Relaxed crystal structures

Zr3Tl (Pm-3m), relaxed in r2SCAN:
{"group": "Pm-3m", "cell": {"a": 4.473}, "sites": [["Zr", "3c", 0, 0.5, 0.5], ["Tl", "1a", 0, 0, 0]]}

Zr3Au (Pm-3n), relaxed in r2SCAN:
{"group": "Pm-3n", "cell": {"a": 5.508}, "sites": [["Zr", "6c", 0.25, 0, 0.5], ["Au", "2a", 0, 0, 0]]}

Zr3Os (Fm-3m), relaxed in PBE:
{"group": "Fm-3m", "cell": {"a": 6.781}, "sites": [["Os", "4a", 0, 0, 0], ["Zr", "4b", 0.5, 0.5, 0.5], ["Zr", "8c", 0.25, 0.25, 0.25]]}

Zr3Pd (P4/mmm), relaxed in PBE:
{"group": "P4/mmm", "cell": {"a": 3.312, "c": 7.597}, "sites": [["Pd", "1a", 0, 0, 0], ["Zr", "2h", 0.5, 0.5, 0.2267], ["Zr", "1b", 0, 0, 0.5]]}

Zr3Ru (P4/mmm), relaxed in PBE:
{"group": "P4/mmm", "cell": {"a": 3.287, "c": 7.474}, "sites": [["Ru", "1a", 0, 0, 0], ["Zr", "2h", 0.5, 0.5, 0.2164], ["Zr", "1b", 0, 0, 0.5]]}

Zr3Sn (Pm-3n), relaxed in r2SCAN:
{"group": "Pm-3n", "cell": {"a": 5.637}, "sites": [["Zr", "6c", 0.25, 0, 0.5], ["Sn", "2a", 0, 0, 0]]}

Zr3Os (P4/mmm), relaxed in r2SCAN:
{"group": "P4/mmm", "cell": {"a": 3.285, "c": 7.495}, "sites": [["Os", "1a", 0, 0, 0], ["Zr", "2h", 0.5, 0.5, 0.2164], ["Zr", "1b", 0, 0, 0.5]]}

Zr3Sn (Fm-3m), relaxed in PBE:
{"group": "Fm-3m", "cell": {"a": 7.089}, "sites": [["Sn", "4a", 0, 0, 0], ["Zr", "4b", 0.5, 0.5, 0.5], ["Zr", "8c", 0.25, 0.25, 0.25]]}

Zr3Co (Cmcm), relaxed in r2SCAN:
{"group": "Cmcm", "cell": {"a": 3.201, "b": 10.823, "c": 9.205}, "sites": [["Zr", "4c", 0, 0.417, 0.25], ["Zr", "8f", 0, 0.1335, 0.0557], ["Co", "4c", 0, 0.7254, 0.25]]}

Zr3In (I4/mmm), relaxed in PBE:
{"group": "I4/mmm", "cell": {"a": 4.384, "c": 9.405}, "sites": [["In", "2a", 0, 0, 0], ["Zr", "2b", 0, 0, 0.5], ["Zr", "4d", 0, 0.5, 0.25]]}

Zr3Ru (P4/mmm), relaxed in r2SCAN:
{"group": "P4/mmm", "cell": {"a": 3.281, "c": 7.477}, "sites": [["Ru", "1a", 0, 0, 0], ["Zr", "2h", 0.5, 0.5, 0.2154], ["Zr", "1b", 0, 0, 0.5]]}
